Relaxed structures: amorphous Fe60B22Zr18

A learned potential made each cell by melting and quenching, and DFT then relaxed it at 0 K.

A cell of the glass, with its volume free (22 B, 60 Fe and 18 Zr atoms), relaxed in r2SCAN:
100
Lattice="10.6954 0 0 0 10.6954 0 0 0 10.6954" pbc="T T T"
Fe 7.168 5.319 0.007
Fe 4.852 6.14 0.012
Fe 4.979 3.711 0.105
Fe 5.149 1.42 0.301
Fe 9.48 9.008 0.32
Zr 3.492 9.361 0.525
Fe 2.473 6.783 0.604
Zr 6.547 8.226 0.614
Zr 7.689 0.68 0.662
Fe 1.036 4.469 0.94
Fe 2.649 2.176 1.016
B 5.521 10.411 1.358
B 0.615 1.932 1.527
Fe 0.855 8.548 1.627
Fe 10.042 0.121 1.661
Zr 9.248 3.484 1.7
Zr 8.95 6.72 1.657
B 4.504 7.187 1.734
B 4.556 2.537 1.887
Fe 6.514 3.347 1.869
B 4.081 0.675 1.998
Fe 6.196 5.77 2.146
B 8.373 9.277 2.067
Zr 3.491 4.82 2.203
B 6.792 9.925 2.484
Fe 0.799 6.285 2.804
Zr 1.77 0.144 2.853
Fe 2.911 7.791 2.855
Fe 4.959 9.067 2.901
Fe 5.86 1.17 2.991
Fe 1.242 3.351 3.099
Fe 10.148 1.694 3.361
B 7.595 4.535 3.37
Fe 9.921 8.7 3.402
Fe 8.404 0.11 3.543
Fe 3.555 2.076 3.565
Fe 7.277 8.165 3.809
Fe 7.643 2.405 3.909
Fe 5.032 6.912 3.925
B 6.832 5.939 4.11
Fe 8.844 6.275 4.116
Fe 9.618 4.008 4.172
B 6.367 10.265 4.207
Fe 1.419 8.443 4.361
Fe 3.928 10.448 4.423
Zr 5.336 4.002 4.514
Fe 2.915 5.989 4.578
B 10.476 7.22 4.772
Fe 0.764 5.249 4.961
B 2.513 1.345 5.189
B 9.191 1.941 5.238
Fe 0.522 2.587 5.344
Fe 2.713 3.517 5.293
Zr 0.048 10.602 5.41
Fe 7.718 4.452 5.497
Fe 3.717 8.197 5.576
Fe 7.915 0.013 5.813
Fe 8.828 8.376 5.908
Fe 5.98 9.134 5.854
Zr 5.191 1.335 6.065
B 9.482 3.567 6.211
Fe 9.571 5.935 6.277
Fe 2.623 10.247 6.442
Zr 6.394 6.437 6.451
Fe 7.594 2.35 6.622
Zr 1.171 7.607 6.736
B 6.123 3.798 6.933
Fe 3.267 5.704 6.905
Fe 1.884 1.854 7.105
Fe 9.722 1.682 7.306
Fe 4.018 3.538 7.298
B 9.319 10.143 7.356
Zr 0.777 4.395 7.502
B 8.745 7.097 7.626
Fe 4.709 10.054 7.644
Fe 7.192 8.499 8.045
Fe 0.685 10.691 8.043
Fe 7.377 0.256 8.129
Zr 8.257 4.503 8.206
B 10.151 6.328 8.44
Zr 4.414 7.611 8.525
Fe 6.071 2.311 8.671
Fe 5.491 4.84 8.662
Fe 10.181 8.615 8.667
Fe 2.37 9.29 8.703
B 8.293 1.99 8.806
Fe 1.809 6.84 8.995
Zr 3.319 1.22 9.114
B 6.606 6.556 9.07
Fe 9.461 0.197 9.382
Zr 2.848 4.412 9.626
Fe 8.543 7.138 9.655
B 7.974 9.455 9.677
Fe 5.782 10.195 9.7
Zr 0.074 2.361 9.839
Fe 9.845 4.888 10.171
B 1.168 8.596 10.246
Fe 7.555 3.09 10.387
Fe 0.159 6.844 10.562
Fe 1.023 10.66 10.645

A cell of the glass, with its volume free (22 B, 60 Fe and 18 Zr atoms), relaxed in r2SCAN:
100
Lattice="10.688 0 0 0 10.688 0 0 0 10.688" pbc="T T T"
Fe 8.935 6.134 0.271
Fe 6.809 1.803 0.434
Fe 8.125 3.946 0.539
Fe 3.279 10.359 0.544
Fe 6.276 6.448 0.914
B 1.267 10.375 0.911
Zr 9.426 10.148 0.965
Zr 3.276 7.805 1.069
Fe 4.024 5.042 1.34
Fe 2.294 3.365 1.358
Fe 0.675 1.576 1.466
Fe 10.516 4.066 1.459
Zr 4.479 1.865 1.633
Zr 6.168 9.801 1.719
Fe 8.191 7.762 1.929
Zr 0.071 7.146 1.95
Zr 8.315 2.101 2.488
Fe 8.57 5.152 2.652
Fe 2.024 5.607 2.666
Zr 6.042 4.242 2.763
Fe 1.274 9.526 2.805
Fe 3.711 9.794 2.922
B 7.028 6.603 3.021
B 1.271 3.681 3.06
Fe 10.206 0.577 3.407
B 2.207 7.636 3.39
B 8.051 10.471 3.37
Fe 3.419 3.859 3.481
Zr 4.6 6.983 3.534
Zr 2.254 1.304 3.832
Fe 9.52 9.094 3.785
Fe 6.17 0.83 3.94
Fe 10.377 2.836 3.873
Fe 10.576 5.216 4.04
Fe 7.136 8.544 4.061
B 5.23 9.514 4.3
B 4.809 2.39 4.435
B 8.745 3.941 4.5
Fe 8.776 6.869 4.462
Fe 6.877 3.067 4.843
Fe 0.526 7.675 4.769
Fe 6.483 6.025 4.873
Fe 2.476 6.076 5.027
Fe 1.509 3.815 5.175
Fe 4.725 4.379 5.32
Fe 0.393 10.297 5.308
Zr 2.936 8.926 5.434
Zr 8.614 1.313 5.536
B 5.508 8.241 5.455
B 0.497 1.861 5.665
Fe 4.547 0.506 5.767
B 0.68 5.684 5.849
Fe 3.324 2.534 5.934
Fe 6.775 10.044 5.938
Fe 10.068 3.785 6.3
Fe 9.077 9.053 6.328
B 2.958 4.444 6.453
Fe 7.144 7.606 6.57
Fe 9.923 6.683 6.73
B 1.488 7.194 6.734
Fe 2.181 0.503 6.78
Fe 5.635 2.683 6.826
Zr 7.61 4.934 6.779
Zr 4.453 6.409 6.841
Fe 0.752 9.066 7.337
Fe 10.304 0.666 7.394
Fe 5.043 9.068 7.367
B 3.891 1.669 7.645
Fe 1.62 5.382 7.578
B 8.221 0.01 7.769
Fe 5.991 0.474 7.927
Zr 1.328 2.699 7.994
B 7.279 9.145 8.184
Fe 3.766 3.869 8.27
B 5.839 4.118 8.443
Zr 7.824 2.47 8.54
Fe 8.542 7.188 8.562
Fe 6.03 7.282 8.709
Fe 3.542 0.04 8.82
Zr 2.853 8.112 8.755
Fe 0.292 7.117 8.855
Fe 9.566 9.306 8.877
Zr 9.9 4.618 9.065
B 9.332 0.583 9.197
Fe 4.99 2.168 9.375
Fe 7.178 5.414 9.471
Fe 0.853 0.276 9.582
Fe 4.486 5.749 9.717
Fe 5.334 9.201 9.795
Fe 7.426 10.678 9.788
Fe 2.614 1.953 10.15
Zr 1.853 5.295 10.302
B 5.331 0.411 10.379
B 9.646 7.945 10.433
Fe 7.531 8.316 10.367
Fe 9.621 2.106 10.517
B 0.766 3.031 10.516
B 3.775 3.637 10.455
Fe 0.937 8.706 10.525
Fe 5.789 3.936 10.608

A cell of the glass, with its volume free (22 B, 60 Fe and 18 Zr atoms), relaxed in r2SCAN:
100
Lattice="10.702 0 0 0 10.702 0 0 0 10.702" pbc="T T T"
Fe 1.488 5.187 0.053
Fe 0.635 8.04 0.123
Fe 8.409 3.899 0.27
B 5.579 5.979 0.338
Zr 2.553 9.729 0.525
B 8.002 8.16 0.598
Fe 9.507 9.568 0.944
Fe 7.568 6.156 1.148
Fe 4.062 2.82 1.233
Fe 6.045 4.089 1.154
Fe 4.811 0.342 1.27
Zr 5.431 8.314 1.271
Fe 7.313 0.274 1.541
B 7.713 2.393 1.54
Fe 3.661 5.346 1.513
Fe 10.088 5.096 1.624
B 2.848 1.17 1.663
Fe 9.558 7.406 1.902
Fe 9.755 2.756 2
Zr 0.623 0.424 2.357
Zr 1.441 6.914 2.448
Zr 1.774 3.504 2.507
Fe 6.007 1.984 2.553
Fe 5.649 5.996 2.612
Fe 7.701 8.913 2.593
Fe 3.139 10.086 3.182
Fe 3.828 7.66 3.303
Fe 3.705 1.622 3.517
Fe 4.719 3.764 3.511
Zr 7.605 4.066 3.481
B 10.003 6.14 3.586
Fe 5.601 10.289 3.564
Fe 7.925 6.797 3.655
B 10.495 2.107 3.842
Zr 8.321 0.76 3.918
Fe 10.601 4.245 3.939
Fe 3.174 5.445 3.953
Fe 5.912 7.975 4.344
Zr 10.038 8.664 4.284
B 1.494 10.448 4.567
B 0.006 0.541 4.692
B 7.626 9.078 4.663
Fe 5.616 5.74 4.899
Fe 2.141 8.553 4.896
B 4.243 9.097 4.882
Fe 5.856 1.692 4.975
B 9.466 2.969 4.971
B 5.711 3.741 5.415
Fe 3.569 0.324 5.536
Zr 1.584 2.308 5.547
Fe 9.116 5.428 5.46
Zr 1.137 5.836 5.692
Fe 3.743 7.062 5.66
B 4.274 2.601 5.866
Fe 7.841 7.406 5.936
Fe 7.74 2.969 6.042
B 7.019 4.892 6.041
B 7.274 0.852 6.197
Fe 5.999 9.689 6.178
Fe 9.463 1.251 6.326
Fe 3.758 4.561 6.499
Fe 8.544 9.726 6.471
Fe 10.139 3.583 6.842
Zr 0.657 9.947 6.825
B 1.971 7.762 6.901
Fe 3.556 9.124 6.923
Fe 9.989 7.376 7.157
Fe 5.182 1.016 7.325
Zr 5.795 6.732 7.385
Fe 5.897 3.553 7.542
Fe 8.22 5.273 7.703
B 10.379 5.36 7.735
Fe 3.312 2.488 7.78
Fe 1.59 4.154 8.001
B 8.11 7.457 7.997
B 7.108 8.921 8.044
Fe 3.321 6.652 8.064
B 9.517 0.315 8.159
Fe 7.43 0.38 8.155
Fe 0.348 1.774 8.158
Fe 2.578 0.337 8.33
Fe 8.375 2.802 8.372
Fe 1.126 6.477 8.665
B 0.167 8.319 8.825
Fe 2.152 8.679 8.84
Fe 9.053 9.148 8.948
Zr 4.886 9.446 9.087
Fe 10.335 4 9.477
Zr 4.027 4.479 9.546
Fe 6.808 4.884 9.577
Fe 0.411 10.316 9.594
B 4.892 6.89 9.72
Fe 6.91 7.459 9.71
Zr 9.455 6.489 9.902
Fe 3.865 1.359 9.979
Zr 6.275 2.022 10.114
Fe 7.193 9.849 10.274
Zr 1.551 2.257 10.417
Zr 9.225 1.273 10.476
Fe 3.012 7.154 10.604

A cell of the glass, with its volume free (22 B, 60 Fe and 18 Zr atoms), relaxed in r2SCAN:
100
Lattice="10.757 0 0 0 10.757 0 0 0 10.757" pbc="T T T"
Fe 2.657 4.15 0.133
Fe 4.936 5.187 0.082
Fe 4.255 7.621 0.166
Fe 0.122 8.787 0.233
Fe 6.269 3 0.341
Fe 10.093 1.913 0.362
B 6.961 5.089 0.496
Fe 8.526 3.783 0.63
Fe 0.235 4.356 0.708
Zr 3.838 1.031 0.85
B 4.397 3.434 1.137
B 3.321 5.974 1.07
Fe 9.27 10.522 1.064
Fe 1.077 0.309 1.225
Fe 2.572 9.153 1.228
Zr 6.315 9.679 1.331
Fe 8.736 8.221 1.484
B 1.774 5.374 1.626
Fe 0.126 6.795 1.791
Fe 7.787 6.171 1.998
B 9.825 2.901 2.067
Zr 7.604 1.714 2.401
Zr 5.255 6.758 2.397
Zr 1.541 2.831 2.455
Fe 6.224 4.184 2.482
Fe 2.447 7.162 2.527
Fe 3.575 4.61 2.6
Fe 9.678 4.851 2.582
Fe 0.282 9.195 2.64
Fe 4.683 2.388 2.936
Fe 10.304 0.973 3.019
Fe 4.145 9.135 3.027
Fe 2.411 0.331 3.321
Fe 8.725 9.952 3.453
Fe 9.401 7.339 3.663
Fe 7.008 8.212 3.71
Fe 5.333 0.232 3.929
B 0.759 7.382 3.896
Fe 9.457 2.893 4.1
B 4.692 4.028 4.216
Fe 2.134 8.869 4.296
B 0.626 10.579 4.316
B 8.41 1.053 4.639
Zr 8.121 5.122 4.571
Zr 0.503 4.984 4.69
Fe 5.693 5.699 4.777
B 3.625 10.189 4.931
Zr 3.209 6.248 4.972
B 8.616 8.587 5.101
Fe 0.621 1.954 5.152
Zr 6.456 2.495 5.198
Fe 4.947 8.458 5.248
Fe 10.642 8.872 5.178
Zr 3.336 2.124 5.295
Fe 7.036 10.05 5.367
B 1.138 7.37 5.678
Fe 9.798 0.163 5.843
Fe 7.071 7.323 5.933
Fe 1.772 10.69 5.99
Fe 9.784 6.945 6.228
Fe 9 2.395 6.327
Fe 4.433 4.339 6.354
Fe 2.865 8.532 6.577
Fe 4.65 10.686 6.718
Fe 6.7 4.851 6.83
Fe 1.869 4.002 6.932
Fe 8.595 8.894 7.076
Fe 1.176 6.256 7.387
Fe 5.318 2.288 7.503
B 7.313 3.043 7.644
Zr 9.45 4.595 7.555
Zr 7.562 0.574 7.68
B 3.549 3.137 7.658
Fe 6.027 8.845 7.688
B 2.464 10.255 7.793
Zr 0.354 8.95 8.041
Zr 0.307 1.598 8.127
Zr 4.688 6.341 8.125
Fe 7.642 6.804 8.162
Fe 3.234 1.222 8.472
Fe 3.721 8.922 8.736
B 2.401 3.207 8.896
B 6.461 2.347 9.139
Fe 0.963 4.555 9.106
Fe 8.547 2.605 9.231
Fe 6.881 4.6 9.211
Fe 5.422 0.236 9.396
Fe 4.397 3.086 9.617
B 9.258 0.645 9.666
Zr 8.179 9.117 9.706
B 10.113 3.636 9.792
B 5.581 8.87 9.825
Fe 2.1 10.302 9.87
B 0.021 10.75 10.106
Zr 1.821 6.827 10.184
Zr 9.379 6.176 10.268
Fe 1.642 2.027 10.374
Fe 6.593 7.036 10.442
Fe 7.432 0.998 10.542
B 4.195 9.633 10.633
